Relaxed structures: Fd-3m TiW(111) [bcc (111)] on R-3m Bi2Te3(0001)

1 cell of TiW(111) on 1 of Bi2Te3(0001), with [01-1] along [1-210]; the film is strained by −2.0% and −2.0% in the plane and +2.2% along its normal. The learned potential PET-MAD placed the film on the substrate, for up to three pairs of terminations. DFT then relaxed up to 6 Å on each side of the interface, with the rest of the substrate held and the rest of the film rigid, and the same atoms of each slab alone.

The interface (6 Bi, 9 Te, 8 Ti and 8 W atoms), relaxed in r2SCAN+rVV10:
31
Lattice="4.3932 0 0 -2.1966 3.8046 0 0 0 57.6" pbc="T T F"
Te 0.007 0.005 6.635
Bi 2.203 1.273 8.342
Te 0.003 2.54 10.406
Bi 0 0 12.443
Te 2.197 1.268 14.162
Te 0 2.536 17.174
Bi 0 0 18.893
Te 2.197 1.268 20.932
Bi 0 2.536 22.97
Te 0 0 24.689
Te 2.197 1.268 27.701
Bi 0 2.536 29.421
Te 4.385 0.001 31.534
Bi 2.167 1.274 33.462
Te -0.055 2.546 35.393
Ti 2.142 1.273 36.962
W -0.073 2.55 38.084
W 4.337 0.003 38.88
Ti 2.149 1.267 39.781
Ti -0.071 2.547 40.82
W 4.328 0.008 41.712
W 2.143 1.27 42.631
Ti -0.054 2.538 43.568
Ti 4.339 0.002 44.503
W 2.142 1.27 45.44
W -0.054 2.537 46.36
Ti 4.34 0.002 47.28
Ti 2.144 1.27 48.24
W -0.048 2.538 49.238
W 4.348 0.003 49.959
Ti 2.147 1.271 50.986

The strained slab of Fd-3m TiW(111) [bcc (111)] alone (8 Ti and 8 W atoms), relaxed in r2SCAN+rVV10:
16
Lattice="4.3932 0 0 -2.1966 3.8046 0 0 0 28" pbc="T T F"
Ti 2.119 1.285 7.048
W -0.077 2.551 8.08
W 4.335 0.004 8.792
Ti 2.14 1.271 9.771
Ti -0.075 2.55 10.74
W 4.325 0.009 11.668
W 2.133 1.275 12.597
Ti -0.064 2.543 13.534
Ti 4.33 0.007 14.469
W 2.133 1.275 15.406
W -0.063 2.542 16.326
Ti 4.33 0.006 17.246
Ti 2.134 1.276 18.206
W -0.058 2.543 19.204
W 4.338 0.008 19.925
Ti 2.137 1.276 20.952

The interface (6 Bi, 9 Te, 8 Ti and 8 W atoms), relaxed in r2SCAN+rVV10:
31
Lattice="4.3932 0 0 -2.1966 3.8046 0 0 0 57.6" pbc="T T F"
Te 0.007 0.005 6.931
Bi 2.203 1.273 8.638
Te 0.003 2.54 10.702
Bi 0 0 12.738
Te 2.197 1.268 14.457
Te 0 2.536 17.47
Bi 0 0 19.189
Te 2.197 1.268 21.227
Bi 0 2.536 23.265
Te 0 0 24.984
Te 2.197 1.268 27.997
Bi 0 2.536 29.716
Te -2.163 3.784 31.783
Bi 0.6 2.187 33.827
Te 3.752 0.367 36.12
Ti 1.562 1.631 37.055
Ti -0.636 2.9 37.854
W 3.756 0.364 38.932
W 1.563 1.631 39.822
Ti -0.625 2.893 40.708
Ti 3.76 0.362 41.686
W 1.565 1.629 42.605
W -0.631 2.897 43.538
Ti 3.762 0.361 44.475
Ti 1.566 1.629 45.411
W -0.631 2.896 46.335
W 3.763 0.359 47.257
Ti 1.566 1.628 48.175
Ti -0.627 2.898 49.256
W 3.768 0.361 49.974
W 1.571 1.627 50.707

The strained slab of Fd-3m TiW(111) [bcc (111)] alone (8 Ti and 8 W atoms), relaxed in r2SCAN+rVV10:
16
Lattice="4.3932 0 0 -2.1966 3.8046 0 0 0 26.88" pbc="T T F"
Ti 1.503 1.664 6.637
Ti -0.628 2.895 7.567
W 3.773 0.354 8.35
W 1.564 1.63 9.292
Ti -0.618 2.89 10.253
Ti 3.759 0.363 11.161
W 1.545 1.642 12.106
W -0.652 2.91 13.039
Ti 3.741 0.373 13.976
Ti 1.545 1.642 14.912
W -0.652 2.908 15.836
W 3.743 0.371 16.759
Ti 1.546 1.641 17.676
Ti -0.648 2.91 18.757
W 3.747 0.374 19.475
W 1.55 1.64 20.209

The interface (6 Bi, 9 Te, 8 Ti and 8 W atoms), relaxed in r2SCAN+rVV10:
31
Lattice="4.3932 0 0 -2.1966 3.8046 0 0 0 57.6" pbc="T T F"
Te 0.007 0.005 6.97
Bi 2.203 1.273 8.677
Te 0.003 2.54 10.741
Bi 0 0 12.777
Te 2.197 1.268 14.496
Te 0 2.536 17.509
Bi 0 0 19.228
Te 2.197 1.268 21.266
Bi 0 2.536 23.305
Te 0 0 25.024
Te 2.197 1.268 28.036
Bi 0 2.536 29.755
Te 4.375 0.01 31.838
Bi 2.179 1.28 33.852
Te -0.028 2.555 35.84
W 2.164 1.29 37.058
W 4.372 0.016 37.843
Ti -0.031 2.559 38.747
Ti 2.181 1.282 39.692
W 4.383 0.01 40.599
W -0.026 2.556 41.539
Ti 2.18 1.282 42.475
Ti 4.376 0.014 43.411
W -0.017 2.55 44.347
W 2.18 1.282 45.281
Ti 4.377 0.014 46.194
Ti -0.019 2.549 47.132
W 2.178 1.281 48.081
W 4.378 0.012 49.055
Ti -0.019 2.545 49.835
Ti 2.171 1.276 50.716

The strained slab of Fd-3m TiW(111) [bcc (111)] alone (8 Ti and 8 W atoms), relaxed in r2SCAN+rVV10:
16
Lattice="4.3932 0 0 -2.1966 3.8046 0 0 0 26.88" pbc="T T F"
W 2.195 1.277 6.678
W 4.378 0.017 7.41
Ti -0.028 2.561 8.12
Ti 2.179 1.287 9.206
W 4.383 0.014 10.118
W -0.016 2.554 11.014
Ti 2.189 1.282 11.968
Ti -0.008 0.014 12.903
W -0.008 2.55 13.84
W 2.189 1.282 14.773
Ti -0.008 0.013 15.687
Ti -0.01 2.549 16.625
W 2.186 1.28 17.574
W -0.007 0.011 18.548
Ti -0.01 2.544 19.327
Ti 2.179 1.275 20.209
